Relaxed structures from a DFT study of the etch step (*Si)2GeF2 + F(g) → (*Si)GeF3 + *Si• (F• breaking the Ge-Si back bond, from the Ge side; once the site has reacted with 1 F2) on Si0.5Ge0.5(100)-(2×1), with one F on each dimer atom

They can include metastable forms and reference structures, such as a clean host or a free molecule. Learned potentials proposed many of the starting structures, and made any amorphous part.

A slab (F11Ge28H16Si28, net moment 1 μB), relaxed in r2SCAN+rVV10 with the first 32 atoms held:
83
Lattice="11.0667 0 0 0 11.0667 0 0 0 25" pbc="T T F"
H 3.598 0.842 6.015
H 9.121 0.841 6.005
H 4.704 1.916 6.021
H 10.257 1.954 6.036
H 0.807 3.582 6.037
H 6.372 3.599 6.016
H 1.93 4.685 6.029
H 7.483 4.721 6.046
H 9.133 6.326 6.044
H 3.584 6.371 6
H 4.724 7.489 6.036
H 10.237 7.505 6.044
H 0.831 9.102 6.049
H 6.342 9.119 6.042
H 1.928 10.234 6.016
H 7.467 10.225 6.018
Ge 2.767 0 6.959
Ge 8.3 0 6.959
Si 0 2.767 6.959
Ge 5.533 2.767 6.959
Ge 2.767 5.533 6.959
Si 8.3 5.533 6.959
Si 0 8.3 6.959
Si 5.533 8.3 6.959
Si 1.383 1.383 8.343
Ge 6.917 1.383 8.343
Si 4.15 4.15 8.343
Ge 9.683 4.15 8.343
Si 1.383 6.917 8.343
Si 6.917 6.917 8.343
Ge 4.15 9.683 8.343
Ge 9.683 9.683 8.343
Si 2.732 2.803 9.674
Si 0.057 5.514 9.699
Ge 5.548 5.526 9.723
Si 8.26 8.307 9.686
Si 5.548 11.054 9.716
Ge 0.007 0.023 9.764
Ge 8.324 2.751 9.776
Ge 2.724 8.292 9.753
Ge 4.118 1.386 11.004
Ge 9.652 6.884 10.981
Si 1.385 4.138 11.119
Si 6.939 4.155 11.087
Si 1.351 9.676 11.134
Si 9.721 1.405 11.174
Ge 4.172 6.934 11.177
Ge 6.916 9.679 11.156
Ge 5.539 2.775 12.414
Si 8.307 5.54 12.388
Si 2.773 11.047 12.388
Si 0.041 2.754 12.514
Ge 10.997 8.235 12.47
Ge 8.336 0.052 12.593
Ge 2.768 5.509 12.576
Si 5.545 8.307 12.598
Si 1.475 1.358 13.801
Ge 9.67 4.175 13.819
Si 6.945 6.83 13.772
Si 4.143 9.77 13.838
Si 9.811 9.749 13.897
Ge 6.846 1.419 13.983
Ge 4.247 4.153 13.972
Ge 1.357 6.944 13.96
Si 5.013 0.443 15.145
Ge 3.304 2.208 15.101
Ge 7.784 3.347 15.137
Si 6.093 5.145 15.139
Ge 2.289 8.905 15.078
Si 0.569 10.68 15.06
Si 10.987 5.554 15.22
F 6.772 8.997 15.594
Ge 8.445 9.44 15.834
F 10.015 6.442 16.108
F 0.788 4.632 16.172
F 8.232 0.034 16.284
F 5.719 5.579 16.623
F 0.159 11.039 16.559
F 5.274 0.078 16.668
F 2.809 2.512 16.741
F 2.71 8.528 16.725
F 8.297 3.046 16.77
F 8.875 8.645 17.275

A slab (F11Ge28H16Si28, net moment 1 μB), relaxed in r2SCAN+rVV10 with the first 32 atoms held:
83
Lattice="11.0667 0 0 0 11.0667 0 0 0 25" pbc="T T F"
H 3.598 0.842 6.015
H 9.121 0.841 6.005
H 4.704 1.916 6.021
H 10.257 1.954 6.036
H 0.807 3.582 6.037
H 6.372 3.599 6.016
H 1.93 4.685 6.029
H 7.483 4.721 6.046
H 9.133 6.326 6.044
H 3.584 6.371 6
H 4.724 7.489 6.036
H 10.237 7.505 6.044
H 0.831 9.102 6.049
H 6.342 9.119 6.042
H 1.928 10.234 6.016
H 7.467 10.225 6.018
Ge 2.767 0 6.959
Ge 8.3 0 6.959
Si 0 2.767 6.959
Ge 5.533 2.767 6.959
Ge 2.767 5.533 6.959
Si 8.3 5.533 6.959
Si 0 8.3 6.959
Si 5.533 8.3 6.959
Si 1.383 1.383 8.343
Ge 6.917 1.383 8.343
Si 4.15 4.15 8.343
Ge 9.683 4.15 8.343
Si 1.383 6.917 8.343
Si 6.917 6.917 8.343
Ge 4.15 9.683 8.343
Ge 9.683 9.683 8.343
Si 2.729 2.799 9.668
Si 0.057 5.514 9.707
Ge 5.551 5.524 9.718
Ge 2.726 8.287 9.747
Si 8.267 8.296 9.681
Si 5.558 11.049 9.723
Ge 0.008 0.03 9.755
Ge 8.324 2.747 9.788
Ge 4.121 1.389 10.995
Ge 9.678 6.928 11.008
Si 1.366 4.112 11.121
Si 6.951 4.177 11.097
Si 1.366 9.7 11.117
Si 9.714 1.38 11.188
Ge 4.159 6.924 11.169
Ge 6.928 9.65 11.16
Ge 5.516 2.805 12.39
Si 8.342 5.549 12.399
Si 2.784 11.05 12.381
Si 0.027 2.722 12.535
Ge 2.733 5.507 12.548
Ge 10.975 8.37 12.475
Si 5.532 8.287 12.583
Ge 8.367 11.055 12.61
Si 1.444 1.289 13.813
Ge 9.663 4.16 13.847
Si 6.942 6.812 13.796
Si 4.154 9.765 13.824
Ge 6.816 1.414 13.919
Ge 1.303 6.974 13.908
Ge 4.183 4.13 13.97
Si 9.505 10.176 14.576
Si 5.018 0.44 15.134
Ge 3.279 2.164 15.09
Ge 7.747 3.313 15.123
Si 6.035 5.097 15.13
Ge 2.348 8.828 15.066
Si 0.053 5.444 15.208
Ge 8.055 8.372 15.24
Si 0.677 10.601 15.198
F 6.631 9.41 15.475
F 8.931 0.227 15.627
F 1.084 4.43 15.866
F 10.332 6.18 16.364
F 5.689 5.569 16.608
F 5.246 0.186 16.683
F 2.854 2.471 16.747
F 2.82 8.382 16.681
F 0.602 11.065 16.722
F 8.223 2.977 16.758
F 8.245 7.777 16.844

A slab (F11Ge28H16Si28, net moment 1 μB), relaxed in r2SCAN+rVV10 with the first 32 atoms held:
83
Lattice="11.0667 0 0 0 11.0667 0 0 0 25" pbc="T T F"
H 3.598 0.842 6.015
H 9.121 0.841 6.005
H 4.704 1.916 6.021
H 10.257 1.954 6.036
H 0.807 3.582 6.037
H 6.372 3.599 6.016
H 1.93 4.685 6.029
H 7.483 4.721 6.046
H 9.133 6.326 6.044
H 3.584 6.371 6
H 4.724 7.489 6.036
H 10.237 7.505 6.044
H 0.831 9.102 6.049
H 6.342 9.119 6.042
H 1.928 10.234 6.016
H 7.467 10.225 6.018
Ge 2.767 0 6.959
Ge 8.3 0 6.959
Si 0 2.767 6.959
Ge 5.533 2.767 6.959
Ge 2.767 5.533 6.959
Si 8.3 5.533 6.959
Si 0 8.3 6.959
Si 5.533 8.3 6.959
Si 1.383 1.383 8.343
Ge 6.917 1.383 8.343
Si 4.15 4.15 8.343
Ge 9.683 4.15 8.343
Si 1.383 6.917 8.343
Si 6.917 6.917 8.343
Ge 4.15 9.683 8.343
Ge 9.683 9.683 8.343
Si 2.725 2.807 9.675
Si 0.042 5.516 9.707
Ge 5.556 5.519 9.724
Ge 2.755 8.279 9.717
Si 8.259 8.303 9.688
Si 5.545 11.05 9.72
Ge 0.001 0.036 9.755
Ge 8.321 2.755 9.804
Ge 4.131 1.405 11.001
Ge 9.674 6.923 11.005
Si 1.431 9.71 11.042
Si 1.352 4.118 11.122
Si 6.961 4.203 11.129
Si 9.689 1.361 11.208
Ge 4.147 6.898 11.166
Ge 6.899 9.654 11.161
Si 2.77 0.005 12.372
Ge 5.548 2.789 12.411
Ge 0.032 8.342 12.356
Si 11.06 2.74 12.53
Si 8.312 5.625 12.464
Ge 2.723 5.497 12.573
Si 5.486 8.29 12.583
Ge 8.322 11.031 12.646
Si 1.381 1.279 13.802
Si 4.101 9.763 13.824
Ge 9.645 4.192 13.857
Si 6.801 6.807 13.86
Ge 1.315 6.975 13.915
Si 9.825 9.622 13.881
Ge 6.821 1.386 13.962
Ge 4.142 4.07 13.953
F 9.176 8.368 14.686
Si 4.977 0.437 15.122
Ge 3.213 2.131 15.093
Ge 7.747 3.306 15.127
Si 5.973 5.021 15.126
Ge 2.265 8.889 15.09
Si 0.487 10.609 15.12
Si 11.065 5.505 15.227
F 7.368 9.961 15.538
F 1.033 4.506 15.911
Ge 6.75 8.371 16.1
F 10.253 6.227 16.373
F 0.135 0 16.603
F 5.644 5.486 16.621
F 5.199 0.058 16.657
F 2.792 8.47 16.702
F 2.794 2.442 16.752
F 8.226 2.968 16.767
F 8.011 7.995 17.222

A slab (F11Ge28H16Si28, net moment 1 μB), relaxed in r2SCAN+rVV10 with the first 32 atoms held:
83
Lattice="11.0667 0 0 0 11.0667 0 0 0 25" pbc="T T F"
H 3.598 0.842 6.015
H 9.121 0.841 6.006
H 4.704 1.916 6.021
H 10.257 1.954 6.036
H 0.807 3.582 6.037
H 6.372 3.599 6.017
H 1.93 4.685 6.029
H 7.483 4.721 6.046
H 9.133 6.326 6.044
H 3.584 6.371 6
H 4.724 7.488 6.036
H 10.237 7.505 6.044
H 0.831 9.102 6.049
H 6.342 9.119 6.042
H 1.928 10.234 6.017
H 7.467 10.225 6.018
Ge 2.767 0 6.959
Ge 8.3 0 6.959
Si 0 2.767 6.959
Ge 5.533 2.767 6.959
Ge 2.767 5.533 6.959
Si 8.3 5.533 6.959
Si 0 8.3 6.959
Si 5.533 8.3 6.959
Si 1.383 1.383 8.343
Ge 6.917 1.383 8.343
Si 4.15 4.15 8.343
Ge 9.683 4.15 8.343
Si 1.383 6.917 8.343
Si 6.917 6.917 8.343
Ge 4.15 9.683 8.343
Ge 9.683 9.683 8.343
Si 2.732 2.803 9.674
Si 0.057 5.514 9.699
Ge 5.547 5.526 9.723
Si 8.26 8.307 9.686
Si 5.548 11.054 9.716
Ge 0.006 0.023 9.765
Ge 8.324 2.751 9.777
Ge 2.723 8.293 9.753
Ge 4.117 1.385 11.003
Ge 9.653 6.885 10.981
Si 1.384 4.137 11.119
Si 6.938 4.155 11.087
Si 1.351 9.676 11.134
Si 9.721 1.405 11.175
Ge 4.17 6.933 11.178
Ge 6.916 9.679 11.156
Ge 5.539 2.774 12.413
Si 8.309 5.539 12.388
Si 2.773 11.046 12.389
Si 0.042 2.753 12.514
Ge 10.998 8.234 12.471
Ge 8.335 0.051 12.593
Ge 2.766 5.508 12.577
Si 5.543 8.309 12.597
Si 1.476 1.357 13.801
Ge 9.671 4.173 13.818
Si 6.938 6.825 13.766
Si 4.142 9.769 13.84
Si 9.811 9.748 13.896
Ge 6.845 1.418 13.982
Ge 4.247 4.152 13.971
Ge 1.357 6.942 13.963
Si 5.013 0.442 15.147
Ge 3.305 2.207 15.104
Ge 7.785 3.345 15.136
Si 6.093 5.142 15.14
Ge 2.288 8.904 15.081
Si 0.569 10.681 15.06
Si 10.973 5.563 15.22
F 6.796 8.944 15.623
Ge 8.458 9.436 15.843
F 9.982 6.465 16.076
F 0.754 4.657 16.204
F 8.212 0.032 16.271
F 5.72 5.577 16.624
F 0.155 11.041 16.558
F 5.28 0.067 16.667
F 2.806 2.516 16.741
F 2.708 8.529 16.728
F 8.298 3.047 16.769
F 8.924 8.676 17.291

A slab (F11Ge28H16Si28, net moment 1 μB), relaxed in r2SCAN+rVV10 with the first 32 atoms held:
83
Lattice="11.0667 0 0 0 11.0667 0 0 0 25" pbc="T T F"
H 3.598 0.842 6.015
H 9.121 0.841 6.005
H 4.704 1.916 6.021
H 10.257 1.954 6.036
H 0.807 3.582 6.037
H 6.372 3.599 6.016
H 1.93 4.685 6.029
H 7.483 4.721 6.046
H 9.133 6.326 6.044
H 3.584 6.371 6
H 4.724 7.489 6.036
H 10.237 7.505 6.044
H 0.831 9.102 6.049
H 6.342 9.119 6.042
H 1.928 10.234 6.016
H 7.467 10.225 6.018
Ge 2.767 0 6.959
Ge 8.3 0 6.959
Si 0 2.767 6.959
Ge 5.533 2.767 6.959
Ge 2.767 5.533 6.959
Si 8.3 5.533 6.959
Si 0 8.3 6.959
Si 5.533 8.3 6.959
Si 1.383 1.383 8.343
Ge 6.917 1.383 8.343
Si 4.15 4.15 8.343
Ge 9.683 4.15 8.343
Si 1.383 6.917 8.343
Si 6.917 6.917 8.343
Ge 4.15 9.683 8.343
Ge 9.683 9.683 8.343
Si 2.727 2.807 9.679
Si 0.056 5.516 9.702
Ge 5.555 5.52 9.725
Ge 2.722 8.291 9.738
Si 8.26 8.307 9.686
Si 5.546 11.058 9.714
Ge 0.007 0.025 9.768
Ge 8.328 2.744 9.779
Ge 4.121 1.391 11.003
Ge 9.662 6.898 10.987
Si 1.372 4.138 11.13
Si 6.959 4.157 11.094
Si 1.369 9.678 11.119
Si 9.722 1.402 11.191
Ge 4.152 6.923 11.156
Ge 6.908 9.676 11.152
Ge 5.539 2.786 12.412
Si 8.323 5.553 12.398
Si 2.774 11.05 12.382
Si 0.021 2.768 12.541
Ge 11.014 8.261 12.461
Ge 8.325 0.04 12.602
Ge 2.759 5.513 12.579
Si 5.502 8.311 12.561
Si 6.856 6.796 13.698
Si 1.465 1.345 13.793
Si 4.136 9.77 13.836
Ge 9.665 4.215 13.88
Si 9.818 9.751 13.898
Ge 6.847 1.426 13.972
Ge 4.218 4.129 13.976
Ge 1.351 6.967 13.968
Si 5.029 0.433 15.135
Ge 3.305 2.167 15.098
Ge 7.757 3.363 15.144
Si 6.047 5.146 15.128
Ge 2.288 8.917 15.098
Si 0.561 10.691 15.085
Si 0.167 5.368 15.254
F 1.255 4.234 15.553
F 6.862 9.164 15.597
Ge 8.555 8.765 15.67
F 8.559 7.043 15.921
F 0.182 0.07 16.564
F 5.693 5.625 16.602
F 5.309 0.089 16.66
F 10.767 5.869 16.671
F 2.733 8.525 16.734
F 2.878 2.412 16.766
F 8.235 2.978 16.772
F 9.019 9.348 17.206
